Relaxed point defects in AgAlSnS4 (I-4)

Each is one defect in a periodic cell, named by the atoms that it adds and removes. Nearby atoms may have rearranged, and its site needn't be the most stable one. Unless it was free, the lattice is the bulk crystal's, which may come from another functional.

S in place of one Ag atom (Ag7Al8S33Sn8, charge +2, atomic moments summing to 0.7 μB), loosely relaxed in r2SCAN:
56
Lattice="-11.574 0 0 0 -11.574 0 -5.787 -5.787 10.1065" pbc="T T T"
Ag -5.719 -5.804 0.061
Sn -8.703 -2.968 0.091
Ag -5.766 -0.039 0.054
Sn -8.523 -8.501 0.178
S -1.122 -9.846 1.022
S -4.229 -7.439 1.388
S -1.521 -4.293 1.43
S -4.349 -1.61 1.428
S -7.209 -10.037 1.459
S -10.056 -7.177 1.466
S -7.21 -4.292 1.459
S -10.098 -1.675 1.553
Al -11.669 -2.945 2.545
Al -5.695 -8.748 2.552
Al -11.388 -8.578 2.601
Al -5.77 -2.941 2.562
S -12.977 -12.992 3.592
S -10.206 -10.18 3.586
S -12.939 -7.326 3.62
S -7.048 -7.282 3.605
S -7.078 -13.048 3.687
S -4.36 -10.177 3.652
S -10.374 -4.397 3.723
S -4.431 -4.387 3.672
Sn -11.626 -11.574 4.994
Ag -8.693 -8.651 5.016
Sn -5.803 -5.804 5.046
Ag -8.738 -2.919 4.975
Ag -2.903 -14.448 5.061
Sn -5.744 -11.579 5.068
Sn -11.685 -5.862 5.123
Ag -14.533 -8.651 5.173
S -10.129 -12.881 6.373
S -7.2 -10.192 6.412
S -7.343 -4.533 6.408
S -4.312 -12.897 6.499
S -12.993 -10.231 6.463
S -10.226 -7.232 6.477
S -13.133 -4.495 6.522
S -4.46 -7.129 6.573
Al -8.695 -11.509 7.464
Al -14.435 -11.555 7.589
Al -8.729 -5.919 7.554
Al -14.541 -5.849 7.621
S -7.345 -12.972 8.55
S -10.081 -15.995 8.614
S -15.831 -15.621 8.727
S -13.065 -13.015 8.696
S -10.056 -10.162 8.661
S -15.782 -10.145 8.715
S -7.409 -7.304 8.735
S -13.235 -7.198 8.82
Sn -8.777 -14.404 9.814
S -17.216 -16.711 9.922
Ag -5.845 -11.559 10.084
Sn -8.734 -8.749 10.105

S in place of one Al atom (Ag8Al7S33Sn8, charge +3), loosely relaxed in r2SCAN:
56
Lattice="-11.574 0 0 0 -11.574 0 -5.787 -5.787 10.1065" pbc="T T T"
Ag -5.732 -5.704 0.028
Sn -8.681 -2.884 0.035
Sn -2.901 -2.907 0.022
Ag -11.551 -0.064 0.02
Ag -5.837 -0.076 0.046
Ag -11.541 -5.772 0.066
S -1.27 -9.903 1.425
S -4.322 -7.308 1.446
S -7.252 -4.228 1.429
S -4.322 -1.569 1.43
S -7.254 -10.045 1.453
S -10.278 -7.45 1.454
S -1.471 -4.244 1.453
S -10.104 -1.547 1.479
S -11.584 -8.694 2.536
Al -5.79 -8.675 2.525
Al -11.59 -2.89 2.519
Al -5.79 -2.896 2.525
S -12.956 -12.995 3.597
S -7.123 -13.001 3.608
S -4.439 -10.144 3.579
S -10.358 -9.959 3.629
S -12.807 -7.407 3.601
S -7.131 -7.198 3.578
S -10.219 -4.351 3.601
S -4.454 -4.349 3.627
Ag -2.972 -14.418 5.047
Sn -5.779 -11.579 5.007
Ag -8.634 -8.653 5.022
Ag -2.947 -8.682 5.033
Sn -5.796 -5.778 5.022
Ag -8.597 -2.948 5.024
Sn -11.73 -11.663 5.143
Sn -11.431 -5.708 5.135
S -10.056 -12.864 6.359
S -7.221 -10.199 6.391
S -4.364 -7.163 6.415
S -13.09 -4.502 6.361
S -4.386 -12.89 6.485
S -13.062 -10.223 6.51
S -10.101 -7.141 6.51
S -7.2 -4.464 6.488
Al -8.668 -11.497 7.535
Al -14.49 -5.852 7.55
Al -14.555 -11.549 7.62
Al -8.618 -5.797 7.614
S -15.824 -15.934 8.646
S -7.329 -12.973 8.651
S -10.008 -10.082 8.654
S -13.153 -7.261 8.682
S -7.311 -7.246 8.747
S -9.974 -15.973 8.791
S -13.198 -12.94 8.8
S -15.862 -10.095 8.752
Sn -14.395 -14.605 10.03
Sn -8.763 -14.315 10.014

S in place of one Al atom (Ag8Al7S33Sn8, charge +2, atomic moments summing to 0.7 μB), loosely relaxed in r2SCAN:
56
Lattice="-11.574 0 0 0 -11.574 0 -5.787 -5.787 10.1065" pbc="T T T"
Sn -2.882 -2.92 0.008
Ag -5.82 -0.045 0.048
Ag -11.591 -11.523 0.085
S -9.831 -7.091 1.299
S -7.254 -9.997 1.388
S -4.343 -7.298 1.446
S -1.429 -4.277 1.389
S -7.255 -4.247 1.374
S -10.124 -1.567 1.447
S -4.329 -1.595 1.41
S -1.445 -9.984 1.579
Al -5.814 -8.675 2.507
Al -11.587 -2.924 2.503
Al -5.802 -2.922 2.495
S -11.678 -8.721 2.629
S -12.935 -13.038 3.608
S -7.141 -13.036 3.587
S -4.487 -10.163 3.576
S -7.124 -7.205 3.616
S -10.247 -4.389 3.611
S -4.468 -4.359 3.617
S -10.409 -10.011 3.66
S -12.901 -7.484 3.761
Ag -2.979 -14.44 5.034
Sn -5.81 -11.61 4.999
Sn -5.8 -5.772 5.043
Ag -8.637 -2.961 5.013
Sn -11.691 -11.68 5.135
Ag -8.647 -8.626 5.065
Sn -11.488 -5.76 5.125
Ag -3.114 -8.788 5.159
S -10.068 -12.911 6.4
S -7.251 -10.246 6.389
S -13.082 -4.488 6.377
S -4.375 -12.887 6.463
S -13.026 -10.213 6.471
S -10.109 -7.129 6.532
S -4.382 -7.106 6.481
S -7.215 -4.446 6.485
Al -14.497 -11.551 7.568
Al -8.67 -11.548 7.565
Al -14.497 -5.789 7.599
Al -8.623 -5.78 7.625
S -13.084 -13.003 8.569
S -15.817 -10.051 8.635
S -15.808 -15.887 8.709
S -7.319 -12.988 8.702
S -10 -10.101 8.657
S -13.145 -7.228 8.683
S -9.956 -15.943 8.798
S -7.307 -7.21 8.771
Sn -14.379 -14.432 10.013
Sn -8.721 -14.347 10.095
Ag -17.204 -11.577 10.101
Ag -11.57 -11.561 10.06
Sn -14.47 -8.662 10.104

S in place of one Sn atom (Ag8Al8S33Sn7, charge +2), loosely relaxed in r2SCAN:
56
Lattice="-11.574 0 0 0 -11.574 0 -5.787 -5.787 10.1065" pbc="T T T"
Sn -8.667 -8.753 0.01
Ag -11.577 -5.796 0.037
Sn -2.909 -2.827 0.013
Ag -5.783 -5.789 0.078
S -1.521 -10.099 1.377
S -4.353 -7.392 1.435
S -7.227 -4.192 1.437
S -10.066 -1.489 1.368
S -7.271 -10.073 1.465
S -10.179 -7.493 1.455
S -1.406 -4.086 1.463
S -4.315 -1.507 1.459
Al -11.733 -8.74 2.507
Al -5.81 -8.716 2.546
Al -5.778 -2.857 2.545
Al -11.43 -2.836 2.511
S -12.955 -7.217 3.604
S -7.135 -7.222 3.612
S -10.2 -4.346 3.62
S -4.451 -4.341 3.622
S -7.121 -12.996 3.672
S -4.461 -10.143 3.675
S -12.703 -12.893 3.913
S -10.449 -10.233 3.909
Ag -2.899 -8.665 5.043
Sn -11.575 -5.793 4.999
Sn -5.791 -5.788 5.034
Ag -8.686 -14.465 5.06
S -11.572 -11.563 5.06
Sn -5.786 -11.577 5.087
Ag -8.602 -8.643 5.126
Ag -2.925 -2.932 5.095
S -10.227 -12.719 6.24
S -12.895 -10.432 6.223
S -10.161 -7.13 6.424
S -12.995 -4.466 6.426
S -4.344 -12.944 6.476
S -7.207 -10.215 6.501
S -4.35 -7.13 6.459
S -7.24 -4.457 6.456
Al -14.443 -5.805 7.545
Al -8.722 -5.779 7.545
Al -14.422 -11.716 7.601
Al -8.728 -11.441 7.603
S -15.771 -15.918 8.647
S -10.067 -15.879 8.623
S -13.092 -7.262 8.636
S -13.073 -13.082 8.74
S -7.469 -12.981 8.668
S -15.681 -10.18 8.658
S -10.075 -10.066 8.733
S -7.384 -7.215 8.662
Ag -5.784 -5.778 10.045
Sn -8.745 -14.496 10.088
Sn -14.41 -8.667 10.086
Ag -11.574 -5.785 10.102

Ag in place of one S atom (Ag9Al8S31Sn8, charge +1), relaxed in r2SCAN:
56
Lattice="-11.574 0 0 0 -11.574 0 -5.787 -5.787 10.1065" pbc="T T T"
Ag -11.566 -11.58 0.019
Sn -2.961 -8.71 0.019
Ag -5.808 -5.746 0.029
Ag -5.871 -11.596 0.105
Sn -2.923 -2.908 0.052
S -1.462 -10.037 1.431
S -4.449 -7.418 1.415
S -10.118 -7.335 1.376
S -7.257 -4.213 1.444
S -1.442 -4.235 1.43
S -10.119 -1.565 1.418
S -7.475 -10.005 1.514
S -4.355 -1.561 1.47
Al -11.614 -8.624 2.408
Al -5.891 -8.685 2.595
Al -11.593 -2.885 2.551
Al -5.821 -2.88 2.563
Ag -9.542 -10.384 3.081
S -12.851 -12.959 3.63
S -7.18 -7.153 3.63
S -10.239 -4.347 3.634
S -7.159 -13.012 3.699
S -4.543 -10.12 3.662
S -12.868 -7.32 3.691
S -4.49 -4.303 3.704
Sn -11.39 -11.389 4.831
Ag -14.386 -14.42 5.017
Sn -11.557 -5.791 5.04
Ag -8.753 -14.458 5.149
Sn -5.778 -11.613 5.104
Ag -2.952 -8.735 5.124
Sn -5.824 -5.747 5.093
Ag -8.451 -8.541 5.279
S -10.212 -12.844 6.429
S -12.917 -10.224 6.374
S -13.031 -4.488 6.432
S -4.284 -12.903 6.478
S -7.261 -10.307 6.505
S -10.176 -7.164 6.482
S -4.39 -7.125 6.466
S -7.307 -4.473 6.513
Al -14.341 -11.562 7.496
Al -14.49 -5.802 7.549
Al -8.759 -11.608 7.615
Al -8.738 -5.824 7.627
S -15.837 -15.914 8.645
S -13.057 -13.05 8.656
S -15.703 -10.152 8.659
S -10.039 -10.104 8.719
S -13.147 -7.203 8.703
S -7.389 -7.244 8.742
S -10.084 -15.965 8.755
S -7.415 -13.029 8.751
Sn -14.509 -14.42 9.979
Ag -5.776 -11.505 10.052
Sn -14.444 -8.679 10.097

Ag in place of one S atom (Ag9Al8S31Sn8, charge -1), relaxed in r2SCAN:
56
Lattice="-11.574 0 0 0 -11.574 0 -5.787 -5.787 10.1065" pbc="T T T"
Sn -2.884 -2.917 0.046
Ag -5.772 -11.576 0.079
Ag -0.054 -11.489 0.052
Sn -2.809 -8.708 0.076
S -10.049 -7.108 1.227
S -7.305 -9.985 1.367
S -4.395 -7.391 1.395
S -7.262 -4.215 1.403
S -10.163 -1.54 1.437
S -1.261 -9.867 1.537
S -1.424 -4.219 1.453
S -4.347 -1.598 1.461
Al -5.834 -8.684 2.546
Al -11.186 -8.558 2.57
Al -11.632 -2.865 2.641
Al -5.812 -2.918 2.553
Ag -9.757 -10.787 2.668
S -12.765 -7.214 3.594
S -7.146 -13.059 3.682
S -4.504 -10.114 3.661
S -7.182 -7.322 3.716
S -4.496 -4.351 3.678
S -10.218 -4.281 3.695
S -12.883 -13.027 3.758
Ag -9.361 -8.925 4.583
Ag -14.325 -8.7 5.023
Sn -5.817 -5.85 5.046
Ag -2.935 -14.431 5.094
Sn -11.202 -11.616 5.067
Sn -5.865 -11.527 5.072
Sn -11.552 -5.765 5.064
Ag -8.741 -14.363 5.24
S -7.562 -10.286 6.261
S -12.93 -10.276 6.403
S -10.082 -7.167 6.394
S -4.273 -7.126 6.403
S -4.396 -12.812 6.491
S -7.234 -4.514 6.469
S -12.999 -4.442 6.476
S -10.219 -13.137 6.85
Al -14.417 -11.483 7.497
Al -8.717 -11.705 7.638
Al -8.645 -5.87 7.589
Al -14.47 -5.762 7.553
S -13.138 -12.999 8.607
S -15.757 -10.002 8.619
S -15.809 -15.899 8.664
S -9.977 -10.15 8.745
S -7.311 -7.279 8.743
S -13.129 -7.166 8.718
S -9.913 -16.026 8.796
S -7.276 -13.015 8.769
Sn -14.497 -14.371 10.021
Ag -5.792 -11.382 10.004
Ag -11.609 -11.59 10.102
Sn -14.444 -8.633 10.095

Ag in place of one S atom (Ag9Al8S31Sn8, charge -3), relaxed in r2SCAN:
56
Lattice="-11.574 0 0 0 -11.574 0 -5.787 -5.787 10.1065" pbc="T T T"
Sn -2.621 -8.969 0.057
Sn -2.869 -2.899 0.05
Ag -11.721 -11.236 0.371
S -10.137 -7.233 1.24
S -7.234 -9.956 1.256
S -4.342 -7.424 1.313
S -1.361 -4.309 1.297
S -7.268 -4.243 1.381
S -10.178 -1.6 1.445
S -4.405 -1.605 1.436
S -12.519 -10.105 2.418
Al -5.796 -8.606 2.46
Al -5.875 -2.901 2.533
Al -11.654 -2.973 2.592
Ag -9.178 -10.816 2.919
Al -10.98 -8.584 2.938
S -13.08 -13.287 3.647
S -4.531 -10.073 3.631
S -12.694 -7.123 3.643
S -4.566 -4.349 3.644
S -7.182 -13.014 3.688
S -7.175 -7.3 3.677
S -10.222 -4.275 3.766
Sn -11.378 -11.593 4.575
Ag -9.192 -8.84 4.749
Ag -14.313 -8.641 4.968
Sn -5.862 -5.841 5.04
Sn -5.87 -11.471 5.065
Sn -11.555 -5.726 5.179
Ag -3.013 -3.01 5.154
Ag -8.782 -14.314 5.32
S -12.906 -10.297 6.237
S -7.488 -10.178 6.3
S -4.372 -12.802 6.417
S -4.315 -7.139 6.379
S -10.084 -7.166 6.47
S -7.27 -4.507 6.463
S -10.323 -12.892 6.647
S -13.091 -4.458 6.575
Al -14.352 -11.496 7.385
Al -8.773 -11.627 7.558
Al -14.552 -5.807 7.607
Al -8.763 -5.772 7.636
S -10.136 -15.879 8.522
S -15.726 -10.086 8.545
S -13.135 -12.995 8.578
S -7.365 -12.974 8.568
S -15.886 -15.958 8.748
S -9.998 -10.057 8.717
S -13.202 -7.204 8.75
S -7.372 -7.042 8.916
Ag -5.784 -11.562 9.825
Sn -14.517 -14.364 9.986
Ag -11.435 -5.801 10.017
Ag -11.546 -11.617 10.097
Sn -14.525 -8.701 10.098

Ag in place of one S atom (Ag9Al8S31Sn8, charge -2, atomic moments summing to 0.6 μB), loosely relaxed in r2SCAN:
56
Lattice="-11.574 0 0 0 -11.574 0 -5.787 -5.787 10.1065" pbc="T T T"
Sn -2.645 -8.953 0.049
Sn -2.871 -2.896 0.052
Ag -11.727 -11.263 0.319
S -7.288 -9.982 1.303
S -4.382 -7.444 1.295
S -10.12 -7.25 1.268
S -1.377 -4.29 1.34
S -7.244 -4.233 1.395
S -10.168 -1.599 1.419
S -4.379 -1.585 1.449
S -12.5 -10.18 2.416
Al -5.82 -8.615 2.474
Al -5.844 -2.892 2.542
Al -11.599 -2.98 2.589
Ag -9.195 -10.923 2.903
Al -11.032 -8.586 2.903
S -4.532 -10.074 3.626
S -12.936 -13.25 3.726
S -7.163 -13.015 3.699
S -7.205 -7.298 3.676
S -12.7 -7.161 3.663
S -4.548 -4.353 3.663
S -10.194 -4.323 3.738
Sn -11.416 -11.446 4.625
Ag -9.206 -8.917 4.734
Ag -14.368 -8.634 4.978
Sn -5.876 -5.84 5.042
Sn -5.859 -11.468 5.074
Ag -2.995 -2.97 5.125
Sn -11.552 -5.727 5.17
Ag -8.773 -14.354 5.287
S -12.922 -10.242 6.282
S -7.468 -10.149 6.299
S -4.362 -12.797 6.428
S -10.085 -7.183 6.442
S -4.346 -7.144 6.397
S -10.312 -12.828 6.516
S -7.273 -4.505 6.472
S -13.093 -4.462 6.551
Al -14.357 -11.501 7.419
Al -8.775 -11.583 7.536
Al -14.557 -5.807 7.593
Al -8.763 -5.785 7.627
S -10.128 -15.872 8.515
S -13.118 -13.008 8.58
S -7.408 -12.965 8.551
S -15.721 -10.11 8.611
S -15.891 -15.944 8.727
S -10.011 -10.044 8.709
S -13.186 -7.185 8.739
S -7.371 -7.063 8.895
Ag -5.826 -11.586 9.858
Sn -14.514 -14.379 9.978
Ag -11.443 -5.767 10.04
Ag -11.549 -11.599 10.087
Sn -14.474 -8.692 10.098

Ag in place of one Al atom (Ag9Al7S32Sn8, charge -2), relaxed in r2SCAN:
56
Lattice="-11.574 0 0 0 -11.574 0 -5.787 -5.787 10.1065" pbc="T T T"
Ag -0.052 -11.518 0.027
Sn -2.897 -8.813 0.007
Sn -8.689 -8.55 0.009
Ag -11.517 -5.833 0.038
S -1.696 -10.243 1.404
S -7.224 -9.968 1.36
S -4.353 -7.394 1.367
S -9.915 -7.157 1.416
S -7.229 -4.216 1.4
S -1.428 -4.198 1.363
S -10.151 -1.582 1.356
S -4.349 -1.572 1.398
Ag -11.619 -8.7 2.528
Al -5.797 -8.676 2.518
Al -11.577 -2.886 2.534
Al -5.791 -2.891 2.528
S -7.113 -13.017 3.646
S -10.034 -10.345 3.645
S -13.129 -6.981 3.627
S -12.868 -13.022 3.679
S -4.484 -10.092 3.697
S -7.104 -7.244 3.683
S -10.284 -4.315 3.687
S -4.466 -4.327 3.657
Sn -11.444 -11.57 5.036
Ag -14.393 -8.617 5.036
Sn -11.705 -5.785 5.03
Ag -8.713 -14.43 5.088
Sn -5.799 -11.565 5.07
Ag -8.723 -8.747 5.056
Sn -5.775 -5.796 5.069
Ag -14.42 -2.923 5.085
S -4.314 -12.885 6.441
S -12.975 -10.244 6.401
S -10.172 -7.115 6.387
S -7.257 -4.475 6.444
S -7.231 -10.289 6.527
S -4.335 -7.079 6.512
S -10.152 -12.953 6.57
S -13.003 -4.411 6.574
Al -14.407 -11.556 7.528
Al -8.755 -5.796 7.521
Al -8.672 -11.637 7.635
Al -14.486 -5.723 7.632
S -10.071 -15.887 8.576
S -13.09 -13.031 8.592
S -15.761 -10.126 8.638
S -7.401 -7.222 8.637
S -9.999 -10.145 8.708
S -13.156 -7.204 8.716
S -15.802 -15.868 8.751
S -7.354 -13.061 8.765
Ag -11.538 -17.322 10.094
Ag -11.602 -11.613 10.098
Sn -14.475 -8.693 10.084
Sn -8.675 -8.667 10.082

Ag in place of one Al atom (Ag9Al7S32Sn8, charge -1, atomic moments summing to 0.7 μB), relaxed in r2SCAN:
56
Lattice="-11.574 0 0 0 -11.574 0 -5.787 -5.787 10.1065" pbc="T T T"
Ag -5.759 -11.552 0.003
Ag -0.071 -11.485 0.039
Sn -2.909 -8.785 0.031
Sn -8.681 -8.585 0.033
Ag -11.492 -5.846 0.024
Ag -5.81 -5.807 0.005
S -1.423 -4.21 1.348
S -10.153 -1.575 1.346
S -7.226 -9.985 1.387
S -4.36 -7.384 1.39
S -7.241 -4.215 1.407
S -4.342 -1.573 1.409
S -1.677 -10.212 1.475
S -9.919 -7.159 1.469
Ag -11.592 -8.677 2.539
Al -5.798 -8.679 2.539
Al -11.578 -2.889 2.508
Al -5.794 -2.891 2.527
S -7.115 -13.013 3.643
S -10.05 -10.341 3.583
S -13.113 -6.997 3.568
S -4.469 -4.335 3.646
S -12.88 -13.03 3.654
S -4.478 -10.09 3.709
S -7.114 -7.25 3.692
S -10.272 -4.315 3.66
Sn -11.477 -11.584 5.014
Ag -14.373 -8.599 5.036
Sn -11.673 -5.775 5.008
Ag -8.696 -14.445 5.079
Sn -5.796 -11.573 5.072
Ag -8.743 -8.772 5.05
Sn -5.781 -5.791 5.066
Ag -14.447 -2.91 5.071
S -12.975 -10.25 6.396
S -10.171 -7.113 6.384
S -10.148 -12.942 6.526
S -4.326 -12.894 6.458
S -7.247 -10.285 6.509
S -4.321 -7.083 6.49
S -7.25 -4.472 6.456
S -13.009 -4.42 6.522
Al -14.412 -11.568 7.533
Al -8.746 -5.792 7.529
Al -8.682 -11.631 7.629
Al -14.48 -5.729 7.62
S -10.057 -15.894 8.619
S -13.103 -13.034 8.637
S -15.759 -10.136 8.649
S -10.006 -10.139 8.698
S -13.15 -7.206 8.703
S -7.395 -7.204 8.667
S -15.8 -15.867 8.751
S -7.362 -13.06 8.771
Sn -14.467 -8.685 10.083
Sn -8.683 -8.672 10.085

Ag in place of one Sn atom (Ag9Al8S32Sn7, charge -3), relaxed in r2SCAN:
56
Lattice="-11.574 0 0 0 -11.574 0 -5.787 -5.787 10.1065" pbc="T T T"
Sn -8.7 -8.633 0.02
Ag -11.565 -5.795 0.002
Sn -2.869 -2.944 0.021
Ag -5.787 -0.009 0.017
Ag -11.569 -11.579 0.122
S -7.193 -9.964 1.378
S -1.434 -9.943 1.432
S -10.117 -7.281 1.405
S -4.333 -7.336 1.374
S -1.45 -4.304 1.399
S -7.239 -4.249 1.361
S -10.13 -1.639 1.43
S -4.38 -1.619 1.381
Al -5.759 -8.659 2.518
Al -5.824 -2.92 2.512
Al -11.444 -8.715 2.588
Al -11.702 -2.865 2.581
S -12.987 -12.959 3.449
S -10.16 -10.195 3.466
S -7.127 -13.047 3.638
S -4.455 -10.099 3.656
S -12.85 -7.272 3.676
S -7.095 -7.258 3.671
S -10.292 -4.299 3.677
S -4.485 -4.307 3.678
Ag -14.327 -14.371 4.942
Ag -11.577 -11.574 5.05
Sn -5.792 -11.582 5.034
Ag -8.821 -8.779 4.952
Sn -11.572 -5.786 5.069
Sn -5.79 -5.787 5.06
Ag -8.794 -14.333 5.183
Ag -14.358 -8.802 5.172
S -4.308 -12.866 6.426
S -7.28 -10.297 6.421
S -4.31 -7.1 6.434
S -7.274 -4.471 6.428
S -10.1 -7.118 6.463
S -13.047 -4.456 6.46
S -10.211 -12.985 6.648
S -12.961 -10.18 6.638
Al -8.729 -11.695 7.517
Al -14.447 -11.455 7.518
Al -14.489 -5.761 7.593
Al -8.666 -5.807 7.596
S -9.97 -15.95 8.737
S -15.813 -15.914 8.738
S -13.209 -13.002 8.681
S -7.289 -13.014 8.7
S -15.88 -10.115 8.689
S -9.947 -10.119 8.665
S -13.186 -7.196 8.731
S -7.338 -7.225 8.744
Ag -11.558 -11.577 10.01
Sn -8.628 -14.444 10.087
Sn -14.518 -8.711 10.079

Ag in place of one Sn atom (Ag9Al8S32Sn7, charge -2, atomic moments summing to 0.7 μB), relaxed in r2SCAN:
56
Lattice="-11.574 0 0 0 -11.574 0 -5.787 -5.787 10.1065" pbc="T T T"
Sn -8.694 -8.666 0.031
Sn -2.877 -2.909 0.02
Ag -11.572 -11.575 0.076
Ag -11.567 -5.789 0.07
S -7.188 -9.991 1.386
S -1.46 -9.982 1.418
S -10.117 -7.335 1.442
S -4.339 -7.337 1.389
S -7.23 -4.242 1.377
S -1.441 -4.227 1.434
S -10.106 -1.59 1.417
S -4.37 -1.588 1.396
Al -5.768 -8.668 2.523
Al -5.811 -2.908 2.52
Al -11.48 -8.768 2.574
Al -11.662 -2.798 2.575
S -13.006 -12.873 3.445
S -10.144 -10.271 3.435
S -7.125 -13.036 3.638
S -4.459 -10.112 3.652
S -12.843 -7.315 3.689
S -7.108 -7.263 3.674
S -4.47 -4.307 3.679
S -10.301 -4.248 3.692
Ag -14.327 -14.347 4.935
Ag -8.821 -8.816 4.94
Ag -11.56 -11.583 4.981
Sn -5.793 -11.581 5.041
Sn -11.571 -5.785 5.048
Sn -5.79 -5.788 5.057
Ag -8.76 -14.312 5.195
Ag -14.401 -8.813 5.182
S -4.347 -12.91 6.438
S -7.252 -10.265 6.435
S -10.092 -7.115 6.432
S -4.324 -7.111 6.442
S -13.051 -4.46 6.436
S -7.255 -4.458 6.433
S -10.173 -12.886 6.614
S -13.02 -10.311 6.563
Al -8.684 -11.641 7.561
Al -14.5 -11.527 7.561
Al -14.482 -5.776 7.581
Al -8.67 -5.792 7.577
S -15.8 -15.919 8.724
S -9.983 -15.921 8.702
S -13.207 -13.019 8.705
S -7.292 -13 8.739
S -15.872 -10.127 8.721
S -9.954 -10.107 8.689
S -13.169 -7.23 8.699
S -7.349 -7.219 8.724
Ag -11.561 -11.58 10.029
Sn -8.651 -14.446 10.095
Sn -14.5 -8.708 10.094
Ag -11.569 -5.8 10.093

Al in place of one S atom (Ag8Al9S31Sn8, charge +1), relaxed in r2SCAN:
56
Lattice="-11.574 0 0 0 -11.574 0 -5.787 -5.787 10.1065" pbc="T T T"
Sn -3.024 -8.707 0.048
Ag -5.864 -5.736 0.042
Ag -5.809 -11.56 0.106
Sn -2.928 -2.871 0.081
S -10.123 -7.22 1.183
S -1.576 -10.05 1.417
S -4.574 -7.454 1.422
S -1.402 -4.162 1.44
S -10.136 -1.433 1.45
S -7.553 -10.088 1.49
S -7.283 -4.159 1.455
S -4.359 -1.528 1.507
Al -11.416 -8.777 2.161
Al -9.787 -10.811 2.457
Al -5.966 -8.742 2.628
Al -5.827 -2.854 2.588
Al -11.622 -2.838 2.656
S -12.651 -7.508 3.598
S -7.248 -7.189 3.64
S -10.207 -4.314 3.617
S -7.176 -13.009 3.742
S -4.58 -10.119 3.706
S -4.512 -4.307 3.693
S -12.82 -12.948 3.768
Sn -11.523 -5.86 4.945
Ag -14.448 -14.421 5.04
Sn -11.15 -11.53 4.982
Ag -14.385 -8.753 5.054
Sn -5.836 -5.782 5.067
Ag -8.775 -14.432 5.201
Sn -5.797 -11.606 5.16
Ag -8.349 -8.473 5.458
S -13.019 -4.54 6.318
S -12.832 -10.258 6.372
S -4.348 -7.17 6.379
S -4.281 -12.87 6.526
S -10.18 -7.155 6.5
S -7.287 -4.487 6.502
S -7.29 -10.355 6.583
S -10.208 -13.019 6.706
Al -14.303 -11.51 7.487
Al -14.47 -5.82 7.458
Al -8.755 -5.795 7.622
Al -8.754 -11.671 7.725
S -15.802 -15.942 8.585
S -13.042 -13.046 8.618
S -15.666 -10.041 8.631
S -10.116 -15.929 8.716
S -7.406 -7.225 8.736
S -13.097 -7.141 8.681
S -10.027 -10.111 8.782
S -7.39 -13.034 8.869
Sn -14.525 -14.388 9.918
Ag -5.795 -11.354 9.996
Ag -5.861 -17.246 10.054
Sn -14.372 -8.609 10.061

Al in place of one S atom (Ag8Al9S31Sn8, charge +3), loosely relaxed in r2SCAN:
56
Lattice="-11.574 0 0 0 -11.574 0 -5.787 -5.787 10.1065" pbc="T T T"
Ag -11.452 -5.826 0.036
Ag -5.866 -5.74 0.048
Sn -2.944 -2.876 0.04
Ag -5.845 -11.624 0.096
S -1.348 -4.167 1.323
S -1.439 -9.845 1.426
S -4.577 -7.5 1.383
S -10.063 -1.469 1.365
S -9.955 -7.282 1.511
S -7.312 -4.174 1.455
S -4.349 -1.521 1.504
S -7.548 -10.157 1.565
Al -12.02 -7.938 1.941
Al -5.824 -2.872 2.507
Al -11.596 -2.866 2.571
Al -5.928 -8.751 2.665
Al -8.894 -11.684 2.847
S -12.8 -12.937 3.645
S -7.197 -7.171 3.63
S -13.087 -7.04 3.636
S -10.208 -4.323 3.59
S -4.534 -10.145 3.707
S -4.525 -4.234 3.715
S -7.211 -12.993 3.796
Sn -11.129 -11.578 4.834
Ag -14.375 -14.4 5.011
Sn -11.598 -5.711 5.013
Ag -14.38 -8.77 5.112
Sn -5.815 -5.756 5.071
Ag -8.856 -14.532 5.246
Sn -5.745 -11.508 5.253
Ag -8.373 -8.411 5.414
S -12.771 -10.306 6.27
S -10.255 -7.159 6.428
S -4.332 -7.129 6.398
S -4.276 -12.915 6.506
S -7.301 -4.492 6.51
S -13.007 -4.397 6.461
S -10.208 -12.961 6.636
S -7.331 -10.289 6.571
Al -14.237 -11.595 7.443
Al -14.482 -5.764 7.483
Al -8.788 -5.835 7.565
Al -8.778 -11.62 7.723
S -15.878 -15.941 8.629
S -15.654 -10.185 8.606
S -13.102 -7.164 8.627
S -10.167 -15.989 8.681
S -13.061 -13.114 8.703
S -7.424 -7.215 8.721
S -10.085 -10.091 8.76
S -7.426 -13.023 8.874
Sn -14.594 -14.454 9.979
Sn -14.348 -8.695 9.955
Ag -5.937 -17.268 10.063
Sn -8.876 -14.553 10.077

Al in place of one S atom (Ag8Al9S31Sn8, charge +5), loosely relaxed in r2SCAN:
56
Lattice="-11.574 0 0 0 -11.574 0 -5.787 -5.787 10.1065" pbc="T T T"
Ag -5.775 -5.716 0.022
Ag -5.876 -11.662 0.183
Ag -0.096 -5.91 0.166
S -4.411 -7.371 1.346
S -9.974 -1.417 1.307
S -7.369 -9.906 1.428
S -1.445 -9.858 1.435
S -7.294 -4.243 1.43
S -1.36 -4.082 1.415
S -9.963 -7.252 1.51
S -4.317 -1.556 1.469
Al -7.985 -12.037 1.868
Al -11.988 -8.001 2.031
Al -5.712 -2.995 2.473
Al -11.542 -2.815 2.635
Al -5.739 -8.594 2.652
S -12.807 -12.795 3.606
S -4.469 -10.171 3.597
S -7.097 -7.105 3.614
S -10.208 -4.336 3.576
S -7.124 -13.074 3.671
S -13.064 -7.056 3.697
S -4.387 -4.253 3.751
Ag -2.91 -8.731 5.048
Sn -11.566 -5.723 5.043
Ag -14.323 -14.284 5.112
Sn -5.789 -11.461 5.123
Sn -5.751 -5.725 5.102
Ag -8.726 -3.056 5.116
Ag -8.331 -8.3 5.381
Sn -12.133 -12.337 5.854
S -4.435 -12.915 6.469
S -7.342 -10.257 6.461
S -10.227 -7.158 6.451
S -4.326 -7.134 6.457
S -7.244 -4.459 6.532
S -12.984 -4.39 6.497
S -10.035 -13.093 6.613
S -13.128 -10.274 6.551
Al -14.475 -5.76 7.51
Al -14.715 -11.466 7.633
Al -8.735 -5.838 7.561
Al -8.743 -11.558 7.693
S -15.892 -15.921 8.598
S -10.13 -16.065 8.744
S -7.398 -13.044 8.747
S -13.253 -12.877 8.687
S -16.058 -10.056 8.738
S -10.06 -10.05 8.7
S -13.141 -7.182 8.725
S -7.337 -7.237 8.665
Sn -14.664 -14.407 9.936
Ag -5.978 -17.21 10.022
Sn -8.818 -14.538 10.037
Sn -14.43 -8.811 9.952
Sn -8.666 -8.646 10.089
